Relaxed point defects in MoNi12Zn3 (P4/mmm)

Each is one defect in a periodic cell, named by the atoms that it adds and removes. Nearby atoms may have rearranged, and its site needn't be the most stable one. Unless it was free, the lattice is the bulk crystal's, which may come from another functional.

One Mo vacancy (Mo15Ni192Zn48), relaxed in r2SCAN:
255
Lattice="7.1036 7.1036 0 7.1036 -7.1036 0 0 0 -28.2575" pbc="T T T"
Ni 7.104 -5.361 -26.52
Ni 5.327 -3.556 -26.491
Ni 8.88 -3.556 -26.491
Ni 3.547 -1.777 -26.491
Ni 7.104 -1.776 -26.491
Ni 10.66 -1.777 -26.491
Ni 1.743 0 -26.52
Ni 5.328 0 -26.491
Ni 8.879 0 -26.491
Ni 12.465 0 -26.52
Ni 3.547 1.777 -26.491
Ni 7.104 1.776 -26.491
Ni 10.66 1.777 -26.491
Ni 5.327 3.556 -26.491
Ni 8.88 3.556 -26.491
Ni 7.104 5.361 -26.52
Ni 5.339 -5.339 -24.729
Zn 3.552 -3.552 -24.696
Zn 7.104 -3.569 -24.714
Ni 1.764 -1.764 -24.729
Ni 5.326 -1.778 -24.722
Ni 8.882 -1.778 -24.722
Zn 0 0 -24.705
Zn 3.535 0 -24.714
Zn 7.104 0 -24.697
Zn 10.672 0 -24.714
Ni 1.764 1.764 -24.729
Ni 5.326 1.778 -24.722
Ni 8.882 1.778 -24.722
Zn 3.552 3.552 -24.696
Zn 7.104 3.569 -24.714
Ni 5.339 5.339 -24.729
Ni 7.104 -5.33 -22.959
Ni 5.33 -3.554 -22.965
Ni 8.877 -3.554 -22.965
Ni 3.55 -1.773 -22.965
Ni 7.104 -1.781 -22.969
Ni 10.658 -1.773 -22.965
Ni 1.774 0 -22.959
Ni 5.322 0 -22.969
Ni 8.885 0 -22.969
Ni 12.433 0 -22.959
Ni 3.55 1.773 -22.965
Ni 7.104 1.781 -22.969
Ni 10.658 1.773 -22.965
Ni 5.33 3.554 -22.965
Ni 8.877 3.554 -22.965
Ni 7.104 5.33 -22.959
Ni 5.326 -5.326 -21.201
Zn 3.552 -3.552 -21.207
Zn 7.104 -3.552 -21.204
Ni 1.777 -1.777 -21.201
Ni 5.328 -1.776 -21.203
Ni 8.879 -1.776 -21.203
Zn 0 0 -21.198
Zn 3.552 0 -21.204
Zn 7.104 0 -21.213
Zn 10.655 0 -21.204
Ni 1.777 1.777 -21.201
Ni 5.328 1.776 -21.203
Ni 8.879 1.776 -21.203
Zn 3.552 3.552 -21.207
Zn 7.104 3.552 -21.204
Ni 5.326 5.326 -21.201
Ni 7.104 -5.327 -19.443
Ni 5.327 -3.551 -19.444
Ni 8.88 -3.551 -19.444
Ni 3.553 -1.776 -19.444
Ni 7.104 -1.775 -19.446
Ni 10.655 -1.776 -19.444
Ni 1.777 0 -19.443
Ni 5.329 0 -19.446
Ni 8.879 0 -19.446
Ni 12.43 0 -19.443
Ni 3.553 1.776 -19.444
Ni 7.104 1.775 -19.446
Ni 10.655 1.776 -19.444
Ni 5.327 3.551 -19.444
Ni 8.88 3.551 -19.444
Ni 7.104 5.327 -19.443
Ni 5.327 -5.327 -17.681
Zn 3.552 -3.552 -17.708
Zn 7.104 -3.551 -17.709
Ni 1.776 -1.776 -17.681
Ni 5.328 -1.776 -17.682
Ni 8.879 -1.776 -17.682
Zn 0 0 -17.709
Zn 3.552 0 -17.709
Zn 7.104 0 -17.709
Zn 10.655 0 -17.709
Ni 1.776 1.776 -17.681
Ni 5.328 1.776 -17.682
Ni 8.879 1.776 -17.682
Zn 3.552 3.552 -17.708
Zn 7.104 3.551 -17.709
Ni 5.327 5.327 -17.681
Ni 7.104 -5.328 -15.903
Ni 5.328 -3.552 -15.902
Ni 8.88 -3.552 -15.902
Ni 3.552 -1.776 -15.902
Ni 7.104 -1.775 -15.902
Ni 10.655 -1.776 -15.902
Ni 1.776 0 -15.903
Ni 5.328 0 -15.902
Ni 8.879 0 -15.902
Ni 12.431 0 -15.903
Ni 3.552 1.776 -15.902
Ni 7.104 1.775 -15.902
Ni 10.655 1.776 -15.902
Ni 5.328 3.552 -15.902
Ni 8.88 3.552 -15.902
Ni 7.104 5.328 -15.903
Ni 5.328 -5.328 -14.129
Mo 3.552 -3.552 -14.129
Mo 7.104 -3.552 -14.129
Ni 1.776 -1.776 -14.129
Ni 5.328 -1.776 -14.129
Ni 8.88 -1.776 -14.129
Mo 0 0 -14.129
Mo 3.552 0 -14.129
Mo 7.104 0 -14.129
Mo 10.655 0 -14.129
Ni 1.776 1.776 -14.129
Ni 5.328 1.776 -14.129
Ni 8.88 1.776 -14.129
Mo 3.552 3.552 -14.129
Mo 7.104 3.552 -14.129
Ni 5.328 5.328 -14.129
Ni 7.104 -5.328 -12.355
Ni 5.328 -3.552 -12.355
Ni 8.88 -3.552 -12.355
Ni 3.552 -1.776 -12.355
Ni 7.104 -1.775 -12.355
Ni 10.655 -1.776 -12.355
Ni 1.776 0 -12.355
Ni 5.328 0 -12.355
Ni 8.879 0 -12.355
Ni 12.431 0 -12.355
Ni 3.552 1.776 -12.355
Ni 7.104 1.775 -12.355
Ni 10.655 1.776 -12.355
Ni 5.328 3.552 -12.355
Ni 8.88 3.552 -12.355
Ni 7.104 5.328 -12.355
Ni 5.327 -5.327 -10.576
Ni 1.776 -1.776 -10.576
Ni 5.328 -1.776 -10.576
Ni 8.879 -1.776 -10.576
Ni 1.776 1.776 -10.576
Ni 5.328 1.776 -10.576
Ni 8.879 1.776 -10.576
Ni 5.327 5.327 -10.576
Zn 3.552 -3.552 -10.549
Zn 7.104 -3.551 -10.549
Zn 0 0 -10.549
Zn 3.553 0 -10.549
Zn 7.104 0 -10.549
Zn 10.655 0 -10.549
Zn 3.552 3.552 -10.549
Zn 7.104 3.551 -10.549
Ni 7.104 -5.327 -8.815
Ni 5.327 -3.551 -8.813
Ni 8.88 -3.551 -8.813
Ni 3.553 -1.776 -8.813
Ni 7.104 -1.775 -8.812
Ni 10.654 -1.776 -8.813
Ni 1.777 0 -8.815
Ni 5.329 0 -8.812
Ni 8.879 0 -8.812
Ni 12.43 0 -8.815
Ni 3.553 1.776 -8.813
Ni 7.104 1.775 -8.812
Ni 10.654 1.776 -8.813
Ni 5.327 3.551 -8.813
Ni 8.88 3.551 -8.813
Ni 7.104 5.327 -8.815
Ni 5.326 -5.326 -7.057
Zn 3.552 -3.552 -7.051
Zn 7.104 -3.552 -7.054
Ni 1.777 -1.777 -7.057
Ni 5.328 -1.776 -7.055
Ni 8.879 -1.776 -7.055
Zn 0 0 -7.06
Zn 3.552 0 -7.054
Zn 10.655 0 -7.054
Ni 1.777 1.777 -7.057
Ni 5.328 1.776 -7.055
Ni 8.879 1.776 -7.055
Zn 3.552 3.552 -7.051
Zn 7.104 3.552 -7.054
Ni 5.326 5.326 -7.057
Zn 7.104 0 -7.044
Ni 7.104 -5.33 -5.298
Ni 5.33 -3.554 -5.292
Ni 8.877 -3.554 -5.292
Ni 3.55 -1.773 -5.292
Ni 7.104 -1.781 -5.289
Ni 10.658 -1.773 -5.292
Ni 1.774 0 -5.298
Ni 5.322 0 -5.289
Ni 8.885 0 -5.289
Ni 12.433 0 -5.298
Ni 3.55 1.773 -5.292
Ni 7.104 1.781 -5.289
Ni 10.658 1.773 -5.292
Ni 5.33 3.554 -5.292
Ni 8.877 3.554 -5.292
Ni 7.104 5.33 -5.298
Zn 3.552 -3.552 -3.562
Zn 0 0 -3.553
Zn 7.104 0 -3.561
Zn 3.552 3.552 -3.562
Ni 5.339 -5.339 -3.529
Zn 7.104 -3.569 -3.543
Ni 1.764 -1.764 -3.529
Ni 5.325 -1.778 -3.536
Ni 8.882 -1.778 -3.536
Zn 3.535 0 -3.543
Zn 10.673 0 -3.543
Ni 1.764 1.764 -3.529
Ni 5.325 1.778 -3.536
Ni 8.882 1.778 -3.536
Zn 7.104 3.569 -3.543
Ni 5.339 5.339 -3.529
Ni 5.327 -3.557 -1.766
Ni 8.88 -3.557 -1.766
Ni 3.547 -1.777 -1.766
Ni 7.104 -1.776 -1.766
Ni 10.66 -1.777 -1.766
Ni 5.328 0 -1.766
Ni 8.879 0 -1.766
Ni 3.547 1.777 -1.766
Ni 7.104 1.776 -1.766
Ni 10.66 1.777 -1.766
Ni 5.327 3.557 -1.766
Ni 8.88 3.557 -1.766
Ni 7.104 -5.361 -1.737
Ni 1.742 0 -1.737
Ni 12.465 0 -1.737
Ni 7.104 5.361 -1.737
Ni 5.349 -5.349 0
Mo 3.552 -3.552 0
Mo 7.104 -3.586 0
Ni 1.754 -1.754 0
Ni 5.328 -1.776 0
Ni 8.879 -1.776 0
Mo 3.518 0 0
Mo 7.104 0 0
Mo 10.689 0 0
Ni 1.754 1.754 0
Ni 5.328 1.776 0
Ni 8.879 1.776 0
Mo 3.552 3.552 0
Mo 7.104 3.586 0
Ni 5.349 5.349 0

One Ni vacancy (Mo16Ni191Zn48, net moment 0.8 μB), relaxed in r2SCAN:
255
Lattice="7.1036 7.1036 0 7.1036 -7.1036 0 0 0 -28.2575" pbc="T T T"
Mo 3.553 -3.55 -28.249
Mo 7.106 -3.554 -28.25
Ni 5.328 -1.776 -28.249
Mo 0.002 0.002 -28.25
Mo 3.55 0.002 -28.25
Mo 7.102 -0.001 -28.249
Mo 10.657 -0.001 -28.249
Ni 1.776 1.776 -28.242
Ni 8.879 1.776 -28.245
Mo 3.55 3.55 -28.25
Mo 7.102 3.553 -28.249
Ni 5.328 5.328 -28.249
Ni 7.1 -5.328 -26.497
Ni 5.335 -3.553 -26.476
Ni 8.879 -3.548 -26.497
Ni 3.55 -1.769 -26.476
Ni 7.105 -1.783 -26.476
Ni 10.654 -1.783 -26.476
Ni 1.776 -0.003 -26.497
Ni 5.32 0.001 -26.476
Ni 8.879 -0.004 -26.477
Ni 12.438 0.001 -26.476
Ni 3.555 1.776 -26.497
Ni 7.099 1.776 -26.477
Ni 10.66 1.776 -26.477
Ni 5.32 3.55 -26.476
Ni 8.879 3.556 -26.477
Ni 7.105 5.335 -26.476
Ni 5.35 -5.328 -24.705
Zn 7.15 -3.598 -24.682
Zn 3.554 -3.55 -24.684
Ni 1.776 -1.754 -24.705
Ni 5.328 -1.776 -24.708
Ni 8.879 -1.798 -24.705
Zn 0.046 0.046 -24.682
Zn 3.505 0.046 -24.682
Zn 7.102 -0.002 -24.684
Zn 10.657 -0.002 -24.684
Ni 5.305 1.776 -24.705
Ni 8.879 1.776 -24.708
Zn 3.505 3.505 -24.682
Zn 7.102 3.554 -24.684
Ni 5.328 5.328 -24.708
Ni 5.336 -3.551 -22.961
Ni 3.553 -1.767 -22.961
Ni 7.103 -1.784 -22.961
Ni 10.656 -1.784 -22.961
Ni 5.319 -0.001 -22.961
Ni 8.879 -0.001 -22.958
Ni 12.44 -0.001 -22.961
Ni 7.102 1.776 -22.958
Ni 10.657 1.776 -22.958
Ni 5.319 3.553 -22.961
Ni 8.879 3.553 -22.958
Ni 7.103 5.336 -22.961
Ni 7.116 -5.328 -22.928
Ni 8.879 -3.564 -22.928
Ni 1.776 0.013 -22.928
Ni 3.539 1.776 -22.928
Ni 5.329 -5.328 -21.2
Zn 3.555 -3.548 -21.208
Zn 7.1 -3.548 -21.188
Ni 1.776 -1.775 -21.2
Ni 5.328 -1.776 -21.202
Ni 8.879 -1.777 -21.2
Zn 3.555 -0.003 -21.188
Zn 7.1 -0.003 -21.208
Zn 10.659 -0.003 -21.208
Ni 1.776 1.776 -21.188
Ni 5.327 1.776 -21.2
Ni 8.879 1.776 -21.206
Zn 3.555 3.555 -21.188
Zn 7.1 3.555 -21.208
Ni 5.328 5.328 -21.202
Zn 7.1 7.1 -21.188
Ni 8.879 -0.002 -19.453
Ni 7.101 1.776 -19.453
Ni 10.658 1.776 -19.453
Ni 8.879 3.554 -19.453
Ni 7.102 -5.328 -19.436
Ni 5.325 -3.551 -19.441
Ni 8.879 -3.55 -19.436
Ni 3.553 -1.778 -19.441
Ni 7.102 -1.774 -19.441
Ni 10.657 -1.774 -19.441
Ni 1.776 -0.002 -19.436
Ni 5.33 -0.001 -19.441
Ni 12.429 -0.001 -19.441
Ni 3.553 1.776 -19.436
Ni 5.33 3.553 -19.441
Ni 7.102 5.325 -19.441
Zn 7.103 -3.551 -17.707
Ni 5.328 -1.776 -17.681
Ni 8.879 -1.774 -17.681
Zn 3.553 -0.001 -17.707
Zn 7.106 0.003 -17.709
Zn 10.653 0.003 -17.709
Ni 1.776 1.776 -17.68
Ni 5.33 1.776 -17.681
Ni 8.879 1.776 -17.692
Ni 12.429 1.776 -17.681
Zn 7.106 3.549 -17.709
Zn 10.653 3.549 -17.709
Zn 3.553 3.553 -17.707
Ni 5.328 5.328 -17.681
Ni 8.879 5.325 -17.681
Zn 7.103 7.103 -17.707
Ni 7.103 -5.328 -15.905
Ni 5.327 -3.552 -15.905
Ni 8.879 -3.551 -15.905
Ni 3.552 -1.777 -15.905
Ni 7.104 -1.775 -15.905
Ni 10.655 -1.775 -15.905
Ni 1.776 -0.001 -15.905
Ni 5.329 0 -15.905
Ni 8.879 0.001 -15.904
Ni 12.43 0 -15.905
Ni 3.552 1.776 -15.905
Ni 7.105 1.776 -15.904
Ni 10.654 1.776 -15.904
Ni 5.329 3.552 -15.905
Ni 8.879 3.551 -15.904
Ni 7.104 5.327 -15.905
Ni 5.327 -5.328 -14.131
Mo 3.552 -3.552 -14.13
Mo 7.104 -3.552 -14.131
Ni 1.776 -1.776 -14.131
Ni 5.328 -1.776 -14.132
Ni 8.879 -1.776 -14.131
Mo 0 0 -14.131
Mo 3.552 0 -14.131
Mo 7.104 0 -14.13
Mo 10.655 0 -14.13
Ni 1.776 1.776 -14.132
Ni 5.328 1.776 -14.131
Ni 8.879 1.776 -14.131
Mo 3.552 3.552 -14.131
Mo 7.104 3.552 -14.13
Ni 5.328 5.328 -14.132
Ni 7.104 -5.328 -12.358
Ni 5.328 -3.552 -12.358
Ni 8.879 -3.552 -12.358
Ni 3.552 -1.776 -12.358
Ni 7.104 -1.776 -12.358
Ni 10.655 -1.776 -12.358
Ni 1.776 0 -12.358
Ni 5.328 0 -12.358
Ni 8.879 0 -12.357
Ni 12.431 0 -12.358
Ni 3.552 1.776 -12.358
Ni 7.103 1.776 -12.357
Ni 10.655 1.776 -12.357
Ni 5.328 3.552 -12.358
Ni 8.879 3.552 -12.357
Ni 7.104 5.328 -12.358
Ni 5.328 -5.328 -10.58
Zn 3.552 -3.552 -10.553
Zn 7.104 -3.552 -10.553
Ni 1.776 -1.776 -10.58
Ni 5.328 -1.776 -10.58
Ni 8.879 -1.776 -10.58
Zn 0 0 -10.553
Zn 3.552 0 -10.553
Zn 7.103 0 -10.553
Zn 10.656 0 -10.553
Ni 1.776 1.776 -10.58
Ni 5.327 1.776 -10.58
Ni 8.879 1.776 -10.58
Zn 3.552 3.552 -10.553
Zn 7.103 3.552 -10.553
Ni 5.328 5.328 -10.58
Ni 7.104 -5.328 -8.819
Ni 5.328 -3.552 -8.819
Ni 8.879 -3.552 -8.819
Ni 3.552 -1.776 -8.819
Ni 7.104 -1.776 -8.819
Ni 10.655 -1.776 -8.819
Ni 1.776 0 -8.819
Ni 5.328 0 -8.819
Ni 8.879 0 -8.819
Ni 12.431 0 -8.819
Ni 3.552 1.776 -8.819
Ni 7.103 1.776 -8.819
Ni 10.655 1.776 -8.819
Ni 5.328 3.552 -8.819
Ni 8.879 3.552 -8.819
Ni 7.104 5.328 -8.819
Ni 5.328 -5.328 -7.063
Zn 3.552 -3.552 -7.062
Zn 7.104 -3.552 -7.062
Ni 1.776 -1.776 -7.063
Ni 5.328 -1.776 -7.062
Ni 8.879 -1.776 -7.063
Zn 0 0 -7.062
Zn 3.552 0 -7.062
Zn 7.104 0 -7.062
Zn 10.655 0 -7.062
Ni 1.776 1.776 -7.062
Ni 5.328 1.776 -7.063
Ni 8.879 1.776 -7.063
Zn 3.552 3.552 -7.062
Zn 7.104 3.552 -7.062
Ni 5.328 5.328 -7.062
Ni 7.103 -5.328 -5.305
Ni 5.328 -3.552 -5.305
Ni 8.879 -3.551 -5.305
Ni 3.552 -1.776 -5.305
Ni 7.104 -1.776 -5.305
Ni 10.655 -1.776 -5.305
Ni 1.776 0 -5.305
Ni 5.328 0 -5.305
Ni 8.879 0 -5.305
Ni 12.431 0 -5.305
Ni 3.552 1.776 -5.305
Ni 7.104 1.776 -5.305
Ni 10.655 1.776 -5.305
Ni 5.328 3.552 -5.305
Ni 8.879 3.552 -5.305
Ni 7.104 5.328 -5.305
Zn 3.552 -3.552 -3.571
Zn 7.103 -3.551 -3.571
Zn 0 0 -3.571
Zn 3.552 0 -3.571
Zn 7.104 0 -3.571
Zn 10.655 0 -3.571
Zn 3.552 3.552 -3.571
Zn 7.104 3.552 -3.571
Ni 5.327 -5.328 -3.545
Ni 1.776 -1.777 -3.545
Ni 5.328 -1.776 -3.545
Ni 8.879 -1.775 -3.545
Ni 1.776 1.776 -3.547
Ni 5.328 1.776 -3.545
Ni 8.879 1.776 -3.545
Ni 5.328 5.328 -3.545
Ni 7.104 -5.328 -1.769
Ni 5.327 -3.551 -1.768
Ni 8.879 -3.552 -1.769
Ni 3.553 -1.777 -1.768
Ni 7.103 -1.775 -1.768
Ni 10.656 -1.775 -1.768
Ni 1.776 0 -1.769
Ni 5.329 -0.001 -1.768
Ni 8.879 0.002 -1.767
Ni 12.43 -0.001 -1.768
Ni 3.551 1.776 -1.769
Ni 7.106 1.776 -1.767
Ni 10.653 1.776 -1.767
Ni 8.879 3.55 -1.767
Ni 5.329 3.553 -1.768
Ni 7.103 5.327 -1.768
Ni 8.879 -1.77 -0.002
Ni 5.334 1.776 -0.002
Ni 12.425 1.776 -0.002
Ni 8.879 5.321 -0.002

One Zn vacancy (Mo16Ni192Zn47, net moment 1.1 μB), relaxed in r2SCAN:
255
Lattice="7.1036 7.1036 0 7.1036 -7.1036 0 0 0 -28.2575" pbc="T T T"
Mo 7.104 0 -28.252
Ni 5.329 -5.329 -28.243
Mo 3.552 -3.552 -28.246
Mo 7.104 -3.564 -28.235
Ni 1.775 -1.775 -28.243
Ni 5.327 -1.777 -28.245
Ni 8.88 -1.777 -28.245
Mo 0 0 -28.23
Mo 3.539 0 -28.235
Mo 10.668 0 -28.235
Ni 1.775 1.775 -28.243
Ni 5.327 1.777 -28.245
Ni 8.88 1.777 -28.245
Mo 3.552 3.552 -28.246
Mo 7.104 3.564 -28.235
Ni 5.329 5.329 -28.243
Ni 5.329 -3.555 -26.472
Ni 8.878 -3.555 -26.472
Ni 3.549 -1.774 -26.472
Ni 7.104 -1.776 -26.478
Ni 10.658 -1.774 -26.472
Ni 5.328 0 -26.478
Ni 8.879 0 -26.478
Ni 3.549 1.774 -26.472
Ni 7.104 1.776 -26.478
Ni 10.658 1.774 -26.472
Ni 5.329 3.555 -26.472
Ni 8.878 3.555 -26.472
Ni 7.104 -5.356 -26.444
Ni 1.748 0 -26.444
Ni 12.459 0 -26.444
Ni 7.104 5.356 -26.444
Ni 5.356 -5.356 -24.709
Zn 3.552 -3.552 -24.682
Zn 7.104 -3.555 -24.683
Ni 5.329 -1.775 -24.706
Ni 8.878 -1.775 -24.706
Ni 1.748 -1.748 -24.709
Zn 3.548 0 -24.683
Zn 7.104 0 -24.68
Zn 10.659 0 -24.683
Ni 1.748 1.748 -24.709
Ni 5.329 1.775 -24.706
Ni 8.878 1.775 -24.706
Zn 3.552 3.552 -24.682
Zn 7.104 3.555 -24.683
Ni 5.356 5.356 -24.709
Ni 7.104 -5.376 -23.008
Ni 5.332 -3.559 -22.962
Ni 8.876 -3.559 -22.962
Ni 3.545 -1.772 -22.962
Ni 7.104 -1.777 -22.952
Ni 10.663 -1.772 -22.962
Ni 1.728 0 -23.008
Ni 5.327 0 -22.952
Ni 8.88 0 -22.952
Ni 12.479 0 -23.008
Ni 3.545 1.772 -22.962
Ni 7.104 1.777 -22.952
Ni 10.663 1.772 -22.962
Ni 5.332 3.559 -22.962
Ni 8.876 3.559 -22.962
Ni 7.104 5.376 -23.008
Ni 5.337 -5.337 -21.212
Zn 3.552 -3.552 -21.209
Zn 7.104 -3.567 -21.215
Ni 1.767 -1.767 -21.212
Ni 5.325 -1.778 -21.205
Ni 8.882 -1.778 -21.205
Zn 0 0 -21.207
Zn 3.537 0 -21.215
Zn 7.104 0 -21.2
Zn 10.671 0 -21.215
Ni 1.767 1.767 -21.212
Ni 5.325 1.778 -21.205
Ni 8.882 1.778 -21.205
Zn 3.552 3.552 -21.209
Zn 7.104 3.567 -21.215
Ni 5.337 5.337 -21.212
Ni 5.328 -3.556 -19.452
Ni 8.879 -3.556 -19.452
Ni 3.548 -1.775 -19.452
Ni 7.104 -1.78 -19.453
Ni 10.659 -1.775 -19.452
Ni 5.323 0 -19.453
Ni 8.884 0 -19.453
Ni 3.548 1.775 -19.452
Ni 7.104 1.78 -19.453
Ni 10.659 1.775 -19.452
Ni 5.328 3.556 -19.452
Ni 8.879 3.556 -19.452
Ni 7.104 -5.33 -19.444
Ni 1.773 0 -19.444
Ni 12.434 0 -19.444
Ni 7.104 5.33 -19.444
Ni 5.327 -5.327 -17.684
Zn 3.552 -3.552 -17.715
Zn 7.104 -3.552 -17.713
Ni 1.777 -1.777 -17.684
Ni 5.327 -1.777 -17.69
Ni 8.88 -1.777 -17.69
Zn 0 0 -17.707
Zn 3.552 0 -17.713
Zn 7.104 0 -17.719
Zn 10.655 0 -17.713
Ni 1.777 1.777 -17.684
Ni 5.327 1.777 -17.69
Ni 8.88 1.777 -17.69
Zn 3.552 3.552 -17.715
Zn 7.104 3.552 -17.713
Ni 5.327 5.327 -17.684
Ni 7.104 -5.327 -15.905
Ni 5.327 -3.551 -15.907
Ni 8.88 -3.551 -15.907
Ni 3.552 -1.776 -15.907
Ni 7.104 -1.775 -15.909
Ni 10.655 -1.776 -15.907
Ni 1.777 0 -15.905
Ni 5.328 0 -15.909
Ni 8.879 0 -15.909
Ni 12.43 0 -15.905
Ni 3.552 1.776 -15.907
Ni 7.104 1.775 -15.909
Ni 10.655 1.776 -15.907
Ni 5.327 3.551 -15.907
Ni 8.88 3.551 -15.907
Ni 7.104 5.327 -15.905
Ni 5.327 -5.327 -14.133
Mo 3.552 -3.552 -14.133
Mo 7.104 -3.551 -14.133
Ni 1.776 -1.776 -14.133
Ni 5.328 -1.776 -14.133
Ni 8.879 -1.776 -14.133
Mo 0 0 -14.132
Mo 3.552 0 -14.133
Mo 7.104 0 -14.134
Mo 10.655 0 -14.133
Ni 1.776 1.776 -14.133
Ni 5.328 1.776 -14.133
Ni 8.879 1.776 -14.133
Mo 3.552 3.552 -14.133
Mo 7.104 3.551 -14.133
Ni 5.327 5.327 -14.133
Ni 7.104 -5.327 -12.359
Ni 5.328 -3.552 -12.359
Ni 8.879 -3.552 -12.359
Ni 3.552 -1.776 -12.359
Ni 7.104 -1.776 -12.359
Ni 10.655 -1.776 -12.359
Ni 1.776 0 -12.359
Ni 5.328 0 -12.359
Ni 8.879 0 -12.359
Ni 12.431 0 -12.359
Ni 3.552 1.776 -12.359
Ni 7.104 1.776 -12.359
Ni 10.655 1.776 -12.359
Ni 5.328 3.552 -12.359
Ni 8.879 3.552 -12.359
Ni 7.104 5.327 -12.359
Ni 5.328 -5.328 -10.581
Zn 3.552 -3.552 -10.554
Zn 7.104 -3.552 -10.554
Ni 1.776 -1.776 -10.581
Ni 5.328 -1.776 -10.581
Ni 8.879 -1.776 -10.581
Zn 0 0 -10.554
Zn 3.552 0 -10.554
Zn 7.104 0 -10.554
Zn 10.655 0 -10.554
Ni 1.776 1.776 -10.581
Ni 5.328 1.776 -10.581
Ni 8.879 1.776 -10.581
Zn 3.552 3.552 -10.554
Zn 7.104 3.552 -10.554
Ni 5.328 5.328 -10.581
Ni 7.104 -5.327 -8.819
Ni 5.328 -3.552 -8.819
Ni 8.879 -3.552 -8.819
Ni 3.552 -1.776 -8.819
Ni 7.104 -1.776 -8.819
Ni 10.655 -1.776 -8.819
Ni 1.776 0 -8.819
Ni 5.328 0 -8.819
Ni 8.879 0 -8.819
Ni 12.431 0 -8.819
Ni 3.552 1.776 -8.819
Ni 7.104 1.776 -8.819
Ni 10.655 1.776 -8.819
Ni 5.328 3.552 -8.819
Ni 8.879 3.552 -8.819
Ni 7.104 5.327 -8.819
Ni 5.327 -5.327 -7.06
Zn 3.552 -3.552 -7.06
Zn 7.104 -3.551 -7.06
Ni 1.776 -1.776 -7.06
Ni 5.328 -1.776 -7.06
Ni 8.879 -1.776 -7.06
Zn 0 0 -7.061
Zn 3.552 0 -7.06
Zn 7.104 0 -7.06
Zn 10.655 0 -7.06
Ni 1.776 1.776 -7.06
Ni 5.328 1.776 -7.06
Ni 8.879 1.776 -7.06
Zn 3.552 3.552 -7.06
Zn 7.104 3.551 -7.06
Ni 5.327 5.327 -7.06
Ni 7.104 -5.328 -5.302
Ni 5.327 -3.551 -5.301
Ni 8.88 -3.551 -5.301
Ni 3.552 -1.776 -5.301
Ni 7.104 -1.775 -5.3
Ni 10.655 -1.776 -5.301
Ni 1.776 0 -5.302
Ni 5.329 0 -5.3
Ni 8.879 0 -5.3
Ni 12.431 0 -5.302
Ni 3.552 1.776 -5.301
Ni 7.104 1.775 -5.3
Ni 10.655 1.776 -5.301
Ni 5.327 3.551 -5.301
Ni 8.88 3.551 -5.301
Ni 7.104 5.328 -5.302
Zn 3.552 -3.552 -3.563
Zn 7.104 -3.552 -3.566
Zn 0 0 -3.566
Zn 3.551 0 -3.566
Zn 7.104 0 -3.559
Zn 10.656 0 -3.566
Zn 3.552 3.552 -3.563
Zn 7.104 3.552 -3.566
Ni 5.328 -5.328 -3.539
Ni 1.775 -1.775 -3.539
Ni 5.328 -1.776 -3.537
Ni 8.879 -1.776 -3.537
Ni 1.775 1.775 -3.539
Ni 5.328 1.776 -3.537
Ni 8.879 1.776 -3.537
Ni 5.328 5.328 -3.539
Ni 7.104 -5.328 -1.76
Ni 5.329 -3.553 -1.759
Ni 8.878 -3.553 -1.759
Ni 3.551 -1.774 -1.759
Ni 7.104 -1.781 -1.756
Ni 10.657 -1.774 -1.759
Ni 1.776 0 -1.76
Ni 5.323 0 -1.756
Ni 8.884 0 -1.756
Ni 12.432 0 -1.76
Ni 3.551 1.774 -1.759
Ni 7.104 1.781 -1.756
Ni 10.657 1.774 -1.759
Ni 5.329 3.553 -1.759
Ni 8.878 3.553 -1.759
Ni 7.104 5.328 -1.76
